Relaxed point defects in Mg2LiInTe4 (I-4)

Each is one defect in a periodic cell, named by the atoms that it adds and removes. Nearby atoms may have rearranged, and its site needn't be the most stable one. Unless it was free, the lattice is the bulk crystal's, which may come from another functional.

One Te vacancy (In6Li6Mg12Te23, charge +2), relaxed in r2SCAN:
47
Lattice="3.2199 -9.6598 -6.4607 3.2199 9.6598 -6.4607 9.6598 -3.2199 6.4607" pbc="T T T"
Mg 6.412 -3.312 -9.654
Te 4.892 -1.557 -8.096
Te 8.013 -4.888 -8.011
Te 11.285 -1.616 -7.968
Te 4.832 4.849 -7.995
Li 6.393 -6.484 -6.493
Mg 3.261 -3.174 -6.518
Mg 9.61 -3.291 -6.425
Li 6.267 -0.174 -6.245
Te 8.062 -8.038 -4.922
Te 11.265 -4.881 -4.868
Te 4.872 -4.831 -4.916
Te 8.065 -1.598 -4.853
Te 14.408 -1.643 -4.935
Te 4.852 1.632 -4.889
Te 4.756 7.965 -4.926
Te 11.324 1.575 -4.828
Te 7.974 4.942 -4.813
In 6.855 -10.155 -3.68
Mg 2.745 -6.005 -3.678
Mg 3.211 0.006 -3.283
Mg 9.71 -6.496 -3.199
In 6.406 -3.181 -3.207
In 12.82 -3.232 -3.216
Mg 9.665 -0.009 -3.192
In 6.436 3.199 -3.186
Mg 9.704 6.441 -3.159
Te 11.297 -8.085 -1.571
Te 8.048 -4.851 -1.64
Te 4.798 -1.581 -1.59
Te 11.232 -1.644 -1.562
Te 1.645 1.624 -1.635
Te 8.128 1.663 -1.586
Te 11.256 4.812 -1.539
Li 3.228 -3.2 -0.067
Mg 6.513 0.01 -0.073
Li 9.674 -9.61 -0.034
Li 9.635 -3.244 -0.012
Mg 12.833 -0.019 0.01
Li 9.668 3.235 0.035
Mg 6.806 -6.016 0.465
Te 11.249 -4.836 1.562
Te 8.028 -1.654 1.576
Te 11.238 1.625 1.57
In 9.656 -0.021 3.193
In 9.678 -6.398 3.29
Mg 9.682 -3.161 6.394

One Te vacancy (In6Li6Mg12Te23, charge -2), relaxed in r2SCAN:
47
Lattice="3.2199 -9.6598 -6.4607 3.2199 9.6598 -6.4607 9.6598 -3.2199 6.4607" pbc="T T T"
Mg 6.5 -3.132 -9.824
Te 10.999 -1.225 -8.165
Te 4.945 -1.452 -8.112
Te 7.997 -4.692 -8.004
Te 6.457 3.161 -7.493
Li 6.38 6.009 -6.604
Li 6.507 -6.419 -6.531
Mg 9.663 -2.999 -6.51
Mg 3.655 3.149 -6.511
Li 6.34 0.419 -6.428
Mg 9.192 3.45 -6.357
Te 4.826 7.929 -5.179
Te 8.083 -8.02 -4.993
Te 4.849 -4.832 -5.005
Te 14.428 -1.498 -5.021
Te 10.986 1.771 -5.035
Te 11.2 -4.714 -4.868
Te 7.96 -1.471 -4.876
Te 4.717 1.521 -4.479
Te 7.943 5.099 -4.534
Mg 3.815 -7.072 -3.605
In 5.896 -9.231 -3.386
Mg 9.584 -6.433 -3.297
In 6.402 -3.224 -3.296
In 12.909 -3.116 -3.289
Mg 9.673 0.112 -3.29
Mg 3.022 -0.183 -3.087
In 6.424 3.265 -3.052
Mg 9.578 6.741 -3.005
In 12.956 2.739 -2.825
Te 11.344 -7.96 -1.705
Te 11.085 4.874 -1.672
Te 7.894 -4.903 -1.595
Te 11.381 -1.463 -1.6
Te 4.747 -1.793 -1.526
Te 1.546 1.639 -1.533
Te 8.083 1.607 -1.5
Li 9.482 -9.421 -0.096
Mg 12.714 6.344 -0.096
Mg 12.887 -6.29 -0.033
Li 9.706 -3.278 -0.012
Mg 6.405 -0.065 -0.02
Li 9.668 3.32 0.047
Te 11.432 1.598 1.439
Te 11.176 -4.933 1.644
Te 8.076 -1.63 1.584
In 9.754 0.035 3.127

One Te vacancy (In6Li6Mg12Te23, charge +1, atomic moments summing to 0.5 μB), relaxed in r2SCAN:
47
Lattice="3.2199 -9.6598 -6.4607 3.2199 9.6598 -6.4607 9.6598 -3.2199 6.4607" pbc="T T T"
Mg 6.422 -3.281 -9.691
Te 4.888 -1.556 -8.084
Te 7.995 -4.871 -8.024
Te 4.848 4.831 -8.02
Te 11.24 -1.575 -7.887
Li 6.408 -6.481 -6.494
Mg 3.254 -3.16 -6.508
Mg 9.651 -3.306 -6.439
Li 6.297 -0.178 -6.251
Te 8.028 -7.948 -4.892
Te 4.886 -4.8 -4.915
Te 14.417 -1.643 -4.931
Te 4.852 1.622 -4.888
Te 4.687 7.954 -4.935
Te 11.268 -4.898 -4.83
Te 8.073 -1.625 -4.846
Te 11.324 1.586 -4.843
Te 7.941 4.957 -4.793
Mg 2.793 -6.036 -3.685
Mg 3.206 0.013 -3.264
Mg 9.682 -6.52 -3.192
In 6.409 -3.165 -3.18
In 12.832 -3.232 -3.22
Mg 9.668 -0.008 -3.213
In 6.422 3.207 -3.175
In 12.892 3.262 -3.168
Mg 9.612 6.519 -3.083
Te 11.308 -8.081 -1.554
Te 8.049 -4.83 -1.612
Te 4.801 -1.56 -1.575
Te 11.237 -1.634 -1.568
Te 1.624 1.611 -1.614
Te 8.128 1.652 -1.601
Te 11.221 4.818 -1.578
Li 9.674 -9.63 -0.039
Li 3.164 -3.162 -0.045
Li 9.613 -3.198 0.013
Mg 12.841 -0.011 0.012
Mg 6.451 0.118 -0.008
Li 9.663 3.235 0.034
Mg 6.794 -5.978 0.5
Te 11.241 -4.816 1.569
Te 7.976 -1.619 1.603
Te 11.228 1.611 1.578
In 4.058 -0.927 2.358
In 9.65 -0.037 3.201
Mg 9.669 -3.218 6.409

One Te vacancy (In6Li6Mg12Te23, charge -1, atomic moments summing to 0.5 μB), relaxed in r2SCAN:
47
Lattice="3.2199 -9.6598 -6.4607 3.2199 9.6598 -6.4607 9.6598 -3.2199 6.4607" pbc="T T T"
Mg 6.523 -3.143 -9.797
Te 4.962 -1.46 -8.099
Te 10.984 -1.22 -8.14
Te 8.006 -4.711 -7.982
Te 6.347 3.223 -7.501
Li 6.512 -6.413 -6.5
Mg 3.268 -3.124 -6.533
Mg 9.675 -3.028 -6.495
Li 6.369 0.416 -6.462
Mg 9.104 3.487 -6.453
Li 6.4 6.006 -6.54
Mg 3.627 2.991 -6.349
Te 10.93 1.734 -5.14
Te 4.85 7.92 -5.147
Te 8.07 -8.039 -4.983
Te 4.84 -4.838 -4.979
Te 14.435 -1.531 -5.017
Te 11.223 -4.744 -4.872
Te 7.982 -1.479 -4.879
Te 7.975 5.068 -4.51
Te 4.815 1.426 -4.411
Mg 3.798 -7.079 -3.581
In 5.896 -9.225 -3.359
Mg 9.579 -6.443 -3.311
In 6.407 -3.214 -3.301
In 12.917 -3.148 -3.284
Mg 9.662 0.092 -3.264
In 12.638 3.226 -3.334
Mg 3.072 -0.172 -2.985
In 6.451 3.257 -3.005
Te 11.338 -7.97 -1.711
Te 7.884 -4.915 -1.609
Te 11.401 -1.458 -1.61
Te 11.047 4.904 -1.621
Te 4.763 -1.831 -1.484
Te 1.557 1.644 -1.507
Te 8.115 1.591 -1.469
Li 9.551 -9.472 -0.123
Li 9.661 -3.216 -0.109
Mg 12.775 6.345 -0.058
Mg 6.409 -0.072 -0.001
Li 9.683 3.24 0.103
Te 11.471 1.559 1.476
Te 11.244 -4.802 1.558
Te 8.086 -1.644 1.594
In 9.757 0.018 3.143
Mg 6.326 -2.866 3.431

One Li vacancy (In6Li5Mg12Te24, charge -1), relaxed in r2SCAN:
47
Lattice="3.2199 -9.6598 -6.4607 3.2199 9.6598 -6.4607 9.6598 -3.2199 6.4607" pbc="T T T"
In 9.622 0.045 -9.655
Mg 6.406 -3.164 -9.634
Mg 6.482 3.174 -9.643
Te 11.284 -1.594 -8.051
Te 8.034 -4.83 -8.045
Te 4.922 -1.497 -7.96
Te 7.96 1.499 -7.97
Te 4.845 4.827 -8.041
Mg 3.228 -9.657 -6.455
Li 6.436 -6.424 -6.459
Mg 3.279 -3.185 -6.492
Li 12.885 -0.003 -6.455
Mg 9.61 3.182 -6.51
Mg 9.623 -3.172 -6.427
Mg 3.246 3.175 -6.426
Te 7.943 -1.524 -4.962
Te 4.926 1.527 -4.959
Te 8.038 -8.033 -4.875
Te 4.831 -4.855 -4.858
Te 11.276 -4.831 -4.882
Te 14.485 -1.597 -4.864
Te 11.266 1.593 -4.887
Te 8.037 4.836 -4.878
Te 4.842 8.034 -4.869
In 6.487 -3.189 -3.277
Mg 3.276 0.033 -3.279
Mg 9.613 -0.046 -3.28
In 6.381 3.193 -3.267
Mg 9.662 -6.431 -3.237
In 12.916 -3.265 -3.189
Mg 9.643 6.433 -3.23
Te 11.267 -8.047 -1.583
Te 8.055 -4.827 -1.588
Te 4.817 -1.63 -1.6
Te 11.247 -1.616 -1.605
Te 1.641 1.614 -1.603
Te 8.061 1.621 -1.608
Te 11.261 4.815 -1.589
Li 3.223 -3.219 0
Li 9.668 -3.224 -0.009
Mg 6.436 0.003 -0.019
Li 9.65 3.211 -0.004
Te 11.273 -4.818 1.582
Te 8.057 -1.626 1.584
Te 11.281 1.637 1.594
In 9.669 -6.458 3.22
In 9.666 0.007 3.227

One Mg vacancy (In6Li6Mg11Te24, charge -2), relaxed in r2SCAN:
47
Lattice="3.2199 -9.6598 -6.4607 3.2199 9.6598 -6.4607 9.6598 -3.2199 6.4607" pbc="T T T"
Mg 6.439 -3.187 -9.694
In 9.591 0.041 -9.609
Te 8.028 -4.847 -8.052
Te 4.829 -1.59 -8.056
Te 11.304 -1.61 -8.053
Te 7.97 1.682 -8.142
Te 4.921 4.764 -8.126
Mg 9.67 -3.218 -6.464
Li 6.507 0.048 -6.532
Mg 9.63 3.136 -6.535
Mg 3.267 3.287 -6.54
Li 6.381 6.403 -6.523
Li 6.397 -6.386 -6.391
Mg 3.297 -3.248 -6.4
Mg 16.022 -3.183 -6.381
Li 12.923 -0.074 -6.387
Te 8.04 -8.048 -4.858
Te 11.262 -4.857 -4.86
Te 8.048 -1.582 -4.889
Te 4.825 1.593 -4.892
Te 11.291 1.614 -4.874
Te 8.05 4.837 -4.907
Te 4.856 8.032 -4.884
Te 4.757 -4.913 -4.8
Te 14.576 -1.516 -4.775
In 6.389 -3.283 -3.334
In 12.944 -3.154 -3.316
In 6.435 3.223 -3.261
Mg 9.641 -6.442 -3.204
Mg 3.212 -0.008 -3.226
Mg 9.692 -0.007 -3.248
Mg 9.659 6.422 -3.238
In 12.949 3.159 -3.146
Te 11.255 -8.057 -1.557
Te 8.05 -4.799 -1.587
Te 4.834 -1.627 -1.605
Te 11.264 -1.63 -1.59
Te 1.62 1.609 -1.562
Te 8.069 1.62 -1.601
Te 11.256 4.826 -1.587
Li 9.675 -3.23 -0.007
Mg 6.424 0.005 -0.005
Li 9.657 3.236 0.005
Te 11.257 -4.821 1.595
Te 8.066 -1.619 1.582
Te 11.264 1.62 1.588
In 9.662 0.005 3.261

One Mg vacancy (In6Li6Mg11Te24, charge -1, atomic moments summing to 0.6 μB), relaxed in r2SCAN:
47
Lattice="3.2199 -9.6598 -6.4607 3.2199 9.6598 -6.4607 9.6598 -3.2199 6.4607" pbc="T T T"
Mg 6.443 -3.21 -9.703
In 9.63 0.013 -9.671
Te 4.828 -1.63 -8.052
Te 7.989 1.598 -8.094
Te 4.906 4.848 -8.087
Te 8.014 -4.851 -8.039
Te 11.317 -1.605 -8.046
Mg 9.663 -3.217 -6.473
Li 6.422 0.013 -6.508
Li 6.347 -6.374 -6.367
Mg 3.281 -3.267 -6.403
Mg 16.019 -3.168 -6.414
Li 12.985 -0.098 -6.378
Te 8.033 -8.022 -4.867
Te 11.264 -4.857 -4.876
Te 8.03 -1.578 -4.91
Te 4.821 1.6 -4.889
Te 11.304 1.587 -4.905
Te 8.049 4.83 -4.899
Te 4.843 8.027 -4.909
Te 4.671 -4.909 -4.68
Te 14.649 -1.536 -4.666
In 6.39 -3.251 -3.308
In 12.932 -3.196 -3.301
Mg 9.676 -0.007 -3.26
Mg 9.654 -6.44 -3.197
Mg 3.204 0.008 -3.223
In 6.427 3.222 -3.244
Te 11.266 -8.074 -1.566
Te 8.05 -4.794 -1.595
Te 4.842 -1.587 -1.6
Te 11.256 -1.639 -1.617
Te 1.617 1.626 -1.56
Te 8.08 1.628 -1.609
Te 11.257 4.816 -1.595
Mg 6.423 -6.492 -0.07
Mg 12.909 0.012 -0.086
Li 3.257 -3.214 -0.049
Li 9.662 -3.215 -0.019
Mg 6.443 0.029 -0.003
Li 9.657 3.229 -0.001
Te 11.263 -4.799 1.567
Te 8.066 -1.615 1.577
Te 11.278 1.619 1.556
In 9.7 -6.46 3.232
Mg 6.444 -3.232 3.211
In 9.675 0.007 3.234

One In vacancy (In5Li6Mg12Te24, charge -3), relaxed in r2SCAN:
47
Lattice="3.2199 -9.6598 -6.4607 3.2199 9.6598 -6.4607 9.6598 -3.2199 6.4607" pbc="T T T"
Mg 6.535 -3.332 -9.584
Mg 6.433 3.219 -9.612
Te 8.104 -4.914 -8.104
Te 4.844 -1.61 -8.079
Te 11.287 -1.608 -8.033
Te 8.067 1.595 -8.014
Te 4.817 4.833 -7.992
Mg 9.507 -3.256 -6.55
Li 6.496 -6.327 -6.517
Mg 3.225 -3.204 -6.461
Li 6.32 0.056 -6.393
Mg 3.259 3.076 -6.364
Li 6.554 6.39 -6.386
Te 8.053 -8.063 -4.922
Te 11.276 -4.827 -4.947
Te 8.045 -1.551 -4.873
Te 14.495 -1.597 -4.852
Te 11.27 1.594 -4.891
Te 4.834 8.027 -4.862
Te 4.809 -4.853 -4.84
Te 4.913 1.675 -4.808
Te 7.969 4.763 -4.811
Mg 9.666 -6.437 -3.31
Mg 3.332 0.093 -3.337
Mg 9.545 6.335 -3.315
In 6.46 -9.657 -3.232
In 6.438 -3.165 -3.237
In 12.834 -3.242 -3.231
In 12.865 3.191 -3.214
Mg 9.555 0.116 -3.131
Te 11.259 -8.052 -1.612
Te 8.08 -4.83 -1.638
Te 4.801 -1.605 -1.587
Te 11.226 -1.607 -1.618
Te 1.645 1.612 -1.577
Te 7.99 1.697 -1.647
Te 11.245 4.814 -1.579
Mg 6.583 0.034 -0.101
Li 9.617 3.089 -0.063
Li 9.661 -9.658 0
Li 9.652 -3.219 -0.002
Mg 0.015 -0.016 -0.009
Mg 6.389 -6.306 0.083
Te 11.261 -4.822 1.609
Te 8.039 -1.658 1.625
Te 11.287 1.63 1.589
In 9.696 -0.02 3.202

One In vacancy (In5Li6Mg12Te24, charge -2, atomic moments summing to 0.6 μB), relaxed in r2SCAN:
47
Lattice="3.2199 -9.6598 -6.4607 3.2199 9.6598 -6.4607 9.6598 -3.2199 6.4607" pbc="T T T"
In 9.669 -0.009 -9.678
Mg 6.519 -3.329 -9.649
Mg 6.44 3.219 -9.63
Te 4.875 -1.599 -8.06
Te 11.3 -1.625 -8.051
Te 8.04 -4.943 -8.042
Te 8.067 1.602 -8.015
Te 4.831 4.828 -8
Li 6.436 -6.417 -6.469
Mg 9.583 -3.269 -6.54
Mg 3.23 -3.203 -6.466
Mg 3.232 9.633 -6.458
Li 6.34 0.108 -6.387
Mg 3.241 3.092 -6.406
Li 6.565 6.343 -6.374
Te 8.039 -8.057 -4.895
Te 4.817 -4.848 -4.853
Te 11.282 -4.838 -4.91
Te 8.028 -1.565 -4.913
Te 14.498 -1.6 -4.855
Te 11.293 1.608 -4.908
Te 4.857 8.007 -4.87
Te 4.894 1.746 -4.758
Te 7.969 4.681 -4.746
Mg 9.662 -6.444 -3.276
Mg 3.308 0.094 -3.318
Mg 9.574 6.331 -3.329
In 6.442 -3.176 -3.243
In 12.853 -3.228 -3.221
Mg 9.564 0.123 -3.224
In 12.889 3.199 -3.219
Te 11.261 -8.057 -1.603
Te 8.081 -4.813 -1.63
Te 4.799 -1.617 -1.592
Te 11.202 -1.59 -1.641
Te 1.619 1.604 -1.587
Te 8.03 1.723 -1.615
Te 11.258 4.821 -1.593
Mg 6.506 0.051 -0.094
Li 9.666 -9.67 -0.005
Li 9.657 -3.21 -0.006
Li 9.651 3.176 -0.036
Mg 6.404 -6.312 0.064
Te 11.269 -4.807 1.595
Te 8.026 -1.633 1.582
Te 11.263 1.616 1.571
In 9.667 -0.021 3.203

One interstitial Te atom (In6Li6Mg12Te25, charge -2), relaxed in r2SCAN:
49
Lattice="3.2199 -9.6598 -6.4607 3.2199 9.6598 -6.4607 9.6598 -3.2199 6.4607" pbc="T T T"
Mg 6.394 3.226 -9.678
Mg 6.734 -2.928 -9.368
Te 4.749 4.831 -8.065
Te 8.077 1.68 -8.04
Te 8.044 -4.786 -7.858
Te 4.943 -1.464 -7.905
Te 11.19 -1.548 -7.835
Li 6.399 -6.48 -6.441
Mg 9.63 3.324 -6.383
Mg 9.68 -3.246 -6.253
Li 6.491 0.161 -6.341
Te 4.558 1.677 -5.116
Te 11.418 -5.037 -5.019
Te 14.634 -1.594 -5.029
Te 8.175 -7.997 -4.879
Te 4.791 -4.825 -4.859
Te 7.873 4.938 -4.916
Te 8.012 -1.573 -4.782
Te 11.185 1.59 -4.833
Te 4.957 8.159 -4.829
In 13.123 -3.401 -3.479
In 6.04 3.36 -3.465
Mg 3.221 0 -3.329
In 6.575 -9.557 -3.197
Mg 9.73 -6.361 -3.2
In 6.391 -3.212 -3.185
Mg 9.586 0.015 -3.007
Mg 9.333 6.139 -2.84
Te 11.474 -1.88 -1.979
Te 7.659 1.839 -1.925
Te 1.65 1.621 -1.706
Te 11.309 -8.06 -1.644
Te 4.824 -1.533 -1.585
Te 8.083 -4.749 -1.54
Te 11.242 4.618 -1.426
Mg 12.883 -6.396 -0.062
Li 3.157 -3.138 -0.09
Mg 0.096 -0.038 -0.124
Mg 12.467 0.121 -0.094
Li 9.696 -9.584 0.032
Te 9.603 -0.012 0.001
Li 9.75 2.765 0.043
Li 9.531 -2.867 0.075
Mg 6.694 -0.073 0.064
Te 11.183 -4.775 1.5
Te 11.663 1.942 2.008
Te 7.628 -1.954 2.064
In 9.673 -0.003 2.977
In 9.626 -6.418 3.178

One interstitial Te atom (In6Li6Mg12Te25, charge -1, atomic moments summing to 0.6 μB), loosely relaxed in r2SCAN:
49
Lattice="3.2199 -9.6598 -6.4607 3.2199 9.6598 -6.4607 9.6598 -3.2199 6.4607" pbc="T T T"
Mg 6.426 3.229 -9.69
Mg 6.772 -2.819 -9.452
Te 8.09 1.651 -8.071
Te 4.768 4.807 -8.066
Te 8.039 -4.787 -7.981
Te 4.88 -1.451 -7.978
Te 11.227 -1.585 -7.929
Li 6.442 -6.432 -6.461
Mg 3.25 -3.17 -6.494
Mg 9.655 -3.24 -6.354
Li 6.458 0.133 -6.425
Te 4.593 1.607 -5.064
Te 11.38 -4.946 -4.993
Te 14.579 -1.562 -4.996
Te 7.859 4.852 -4.964
Te 8.183 -7.954 -4.896
Te 4.826 -4.827 -4.875
Te 7.99 -1.579 -4.878
Te 11.213 1.601 -4.897
Te 4.997 8.201 -4.904
In 13.002 -3.271 -3.424
In 6.133 3.259 -3.44
Mg 3.213 -0.026 -3.282
In 6.598 -9.546 -3.236
Mg 9.735 -6.343 -3.213
In 6.417 -3.202 -3.21
Mg 9.575 0.031 -3.191
Mg 9.297 6.036 -2.915
Te 11.35 -1.735 -1.869
Te 7.767 1.736 -1.841
Te 11.285 -8.029 -1.6
Te 8.104 -4.738 -1.562
Te 4.831 -1.568 -1.579
Te 1.656 1.612 -1.638
Te 11.229 4.618 -1.456
Li 3.158 -3.17 -0.106
Li 9.671 -9.62 0
Mg 6.43 -6.353 0.008
Mg 12.567 0.121 -0.005
Li 9.559 -2.995 0.116
Mg 6.601 -0.101 0.123
Li 9.698 2.877 0.08
Te 9.557 -0.012 0.422
Te 11.203 -4.797 1.539
Te 7.622 -1.991 2.028
Te 11.693 1.982 1.962
In 9.632 -6.454 3.188
In 9.714 0.047 3.198
Mg 9.681 -3.242 6.367

One interstitial In atom (In7Li6Mg12Te24, charge +3), loosely relaxed in r2SCAN:
49
Lattice="3.2199 -9.6598 -6.4607 3.2199 9.6598 -6.4607 9.6598 -3.2199 6.4607" pbc="T T T"
In 9.272 -0.036 -9.751
Mg 6.427 -3.228 -9.722
Te 11.149 -1.662 -8.196
Te 8.124 -4.778 -8.134
Te 4.786 -1.671 -8.088
Te 4.84 4.838 -8.079
Te 7.904 1.579 -8.025
Li 6.438 -6.23 -6.611
Li 6.336 -0.074 -6.482
Mg 9.636 3.147 -6.502
Mg 3.282 3.155 -6.526
Li 6.405 6.395 -6.507
Mg 9.529 -3.31 -6.27
Li 12.874 -0.024 -6.344
Mg 3.318 -3.048 -6.208
Te 7.96 4.766 -5.004
Te 4.745 7.968 -5.028
Te 4.864 -4.878 -4.87
Te 11.353 -4.835 -4.939
Te 7.984 -1.556 -4.873
Te 14.474 -1.605 -4.888
Te 4.806 1.526 -4.883
Te 11.255 1.566 -4.923
Te 8.05 -8.091 -4.789
Mg 3.175 -6.423 -3.256
Mg 9.664 -0.007 -3.253
In 6.431 3.15 -3.298
Mg 9.575 6.135 -3.288
Mg 9.705 -6.181 -3.225
In 6.423 -3.205 -3.232
In 12.874 -3.193 -3.221
Mg 3.22 -0.025 -3.213
In 12.841 3.155 -3.243
In 9.656 -9.65 -3.107
Te 11.38 -8.019 -1.672
Te 8.011 -4.813 -1.564
Te 4.764 -1.676 -1.577
Te 11.23 -1.622 -1.601
Te 8.09 1.637 -1.619
Te 11.216 4.754 -1.601
Te 1.702 1.592 -1.489
Mg 6.437 -0.01 -0.217
Li 9.745 -3.325 -0.149
Mg 12.779 6.438 -0.058
Li 9.644 3.179 -0.031
Te 11.336 1.646 1.461
Te 11.169 -4.764 1.637
Te 8.036 -1.574 1.696
In 10.028 0.013 3.215

Te in place of one Li atom (In6Li5Mg12Te25, charge +1), loosely relaxed in r2SCAN:
48
Lattice="3.2199 -9.6598 -6.4607 3.2199 9.6598 -6.4607 9.6598 -3.2199 6.4607" pbc="T T T"
Mg 6.592 -3.205 -9.832
Te 4.647 -1.782 -8.303
Te 8.025 -4.797 -8.06
Te 11.328 -1.549 -8.14
Te 8.044 1.549 -8.092
Te 4.893 4.862 -8.098
Mg 9.726 -3.179 -6.619
Li 6.476 -6.447 -6.489
Mg 9.644 3.134 -6.509
Mg 3.19 -3.261 -6.39
Te 5.766 -0.544 -5.851
Te 4.913 8.099 -4.954
Te 8.116 -7.965 -4.932
Te 4.888 -4.874 -4.902
Te 11.247 -4.778 -4.914
Te 14.513 -1.525 -4.934
Te 11.296 1.56 -4.905
Te 8.081 4.852 -4.932
Te 8.159 -1.758 -4.701
Te 4.564 1.84 -4.616
In 12.832 -3.066 -3.371
In 6.486 -9.554 -3.296
In 12.86 3.21 -3.253
Mg 3.292 -6.462 -3.234
Mg 9.71 -6.435 -3.228
Mg 9.716 0.107 -3.178
In 6.557 3.339 -3.18
In 6.422 -3.388 -3.105
Mg 3.156 -0.111 -3.123
Te 11.272 -8.077 -1.592
Te 4.868 -1.656 -1.556
Te 11.247 -1.622 -1.584
Te 8.077 1.653 -1.566
Te 11.237 4.804 -1.607
Te 8.135 -4.889 -1.507
Te 1.623 1.624 -1.545
Li 9.66 -9.655 -0.055
Mg 12.836 0.118 -0.127
Li 3.229 -3.226 -0.009
Li 9.674 -3.22 0.012
Mg 6.475 -0.004 0.017
Li 9.664 3.266 0.024
Mg 12.853 6.43 -0.03
Te 11.246 -4.811 1.585
Te 8.124 -1.609 1.566
Te 11.273 1.668 1.579
Mg 6.485 -3.203 3.183
In 9.701 0.003 3.244

Te in place of one Li atom (In6Li5Mg12Te25, charge -1), loosely relaxed in r2SCAN:
48
Lattice="3.2199 -9.6598 -6.4607 3.2199 9.6598 -6.4607 9.6598 -3.2199 6.4607" pbc="T T T"
Mg 6.379 -3.098 -9.547
Mg 6.482 3.158 -9.439
Te 7.942 -4.901 -8.101
Te 11.249 -1.571 -8.03
Te 4.868 4.881 -7.931
Te 8.012 1.495 -7.83
Te 5.755 -1.705 -7.01
Mg 9.389 -3.086 -6.604
Mg 3.231 -9.605 -6.421
Li 6.49 -6.477 -6.379
Mg 3.309 3.153 -6.376
Mg 9.647 3.23 -6.429
Mg 3.478 -3.29 -6.321
Li 6.427 6.516 -6.329
Te 11.054 -4.685 -5.103
Te 14.546 -1.366 -4.928
Te 4.994 1.506 -4.93
Te 8.145 -8.006 -4.79
Te 11.296 1.641 -4.813
Te 8.049 4.867 -4.82
Te 4.802 8.128 -4.764
Te 8.037 -1.557 -4.709
Te 4.911 -5.025 -4.644
In 12.571 -2.775 -3.593
In 6.434 -9.524 -3.153
Mg 9.83 -6.388 -3.183
Mg 3.363 0.002 -3.242
In 6.389 3.204 -3.231
Mg 9.658 6.452 -3.174
In 6.524 -3.293 -3.115
Mg 9.601 0.168 -3.147
Te 13.493 -5.107 -2.541
Te 11.185 -1.476 -1.566
Te 1.719 1.573 -1.566
Te 11.338 -8.124 -1.498
Te 8.177 -4.867 -1.48
Te 4.864 -1.648 -1.513
Te 8.04 1.716 -1.483
Te 11.283 4.839 -1.534
Li 9.598 -9.595 -0.024
Li 9.771 -3.241 0.055
Mg 6.486 -0.018 0.064
Li 9.686 3.277 0.122
Te 11.383 -4.862 1.619
Te 8.115 -1.663 1.636
Te 11.338 1.565 1.6
In 9.724 -6.418 3.286
In 9.737 -0.026 3.274

Te in place of one Mg atom (In6Li6Mg11Te25, charge +1, atomic moments summing to 0.6 μB), relaxed in r2SCAN:
48
Lattice="3.2199 -9.6598 -6.4607 3.2199 9.6598 -6.4607 9.6598 -3.2199 6.4607" pbc="T T T"
Mg 6.333 -3.319 -9.599
In 9.747 -0.023 -9.606
Te 8.043 -4.861 -8.029
Te 11.34 -1.658 -8.005
Te 4.833 -1.589 -8.014
Te 8.039 1.549 -8.042
Te 4.834 4.859 -8.032
Mg 9.653 3.2 -6.462
Li 6.441 -6.438 -6.444
Mg 9.643 -3.222 -6.443
Li 6.435 0.004 -6.441
Te 3.567 -9.314 -6.076
Te 8.003 -8.07 -4.898
Te 4.826 -4.881 -4.886
Te 11.252 -4.888 -4.89
Te 8.018 -1.597 -4.884
Te 4.841 1.608 -4.899
Te 11.27 1.558 -4.888
Te 8.033 4.84 -4.886
Te 14.27 -1.459 -4.686
Te 4.974 7.819 -4.706
Mg 3.257 -0.097 -3.355
Mg 9.61 -6.462 -3.251
Mg 3.26 -6.401 -3.151
In 6.439 -3.246 -3.249
Mg 9.63 -0.003 -3.238
In 6.437 3.217 -3.24
In 12.737 -3.316 -3.135
Te 1.76 1.772 -1.841
Te 11.244 -8.069 -1.628
Te 8.048 -4.841 -1.597
Te 4.811 -1.624 -1.627
Te 11.195 -1.612 -1.553
Te 8.083 1.656 -1.593
Te 11.286 4.819 -1.63
Li 9.638 -9.616 -0.086
Li 3.279 -3.258 -0.088
Mg 6.426 0.021 -0.062
Mg 12.874 -6.479 -0.012
Li 9.623 -3.247 -0.019
Mg 12.876 -0.003 -0.015
Li 9.676 3.271 -0.03
Te 11.227 -4.846 1.517
Te 8.013 -1.645 1.506
Te 11.245 1.653 1.524
In 9.56 0.05 3.079
In 9.665 -6.468 3.192
Mg 6.451 -3.23 3.197

Te in place of one In atom (In5Li6Mg12Te25, charge +1), relaxed in r2SCAN:
48
Lattice="3.2199 -9.6598 -6.4607 3.2199 9.6598 -6.4607 9.6598 -3.2199 6.4607" pbc="T T T"
Mg 6.383 -3.151 -9.727
Te 11.28 -1.598 -8.052
Te 8.023 1.596 -8.065
Te 4.862 4.844 -8.065
Te 7.914 -4.756 -7.96
Te 4.837 -1.581 -8.02
Li 6.491 -0.026 -6.498
Li 12.881 -0.011 -6.466
Li 6.395 -6.492 -6.417
Mg 9.689 -3.181 -6.417
Te 4.771 1.518 -4.956
Te 8.121 4.916 -4.976
Te 8.04 -8.022 -4.863
Te 11.275 -4.851 -4.869
Te 4.847 -4.842 -4.887
Te 8.028 -1.582 -4.868
Te 14.473 -1.593 -4.889
Te 11.294 1.581 -4.88
Te 4.842 8.034 -4.885
Mg 3.22 -6.443 -3.257
Mg 9.728 -0.064 -3.266
In 6.435 -9.661 -3.236
Mg 9.667 -6.439 -3.212
In 6.441 -3.235 -3.23
In 12.892 -3.22 -3.239
Mg 3.165 -0.054 -3.187
Te 6.444 3.223 -3.218
Te 11.247 -8.073 -1.58
Te 8.082 -4.801 -1.576
Te 11.261 -1.655 -1.567
Te 4.819 -1.632 -1.582
Te 1.623 1.618 -1.583
Te 11.253 4.803 -1.586
Te 8.165 1.516 -1.503
Mg 6.492 -6.499 -0.062
Mg 12.848 0.053 -0.057
Mg 12.872 -6.453 -0.005
Li 3.173 -3.19 -0.038
Li 9.66 -3.225 0.01
Li 9.689 3.258 0.042
Mg 12.87 6.438 -0.003
Mg 6.397 -0.041 0.06
Te 11.252 -4.816 1.568
Te 8.082 -1.634 1.581
Te 11.257 1.623 1.591
In 9.664 -6.439 3.222
In 9.654 0.002 3.242
Mg 6.488 -3.18 3.27
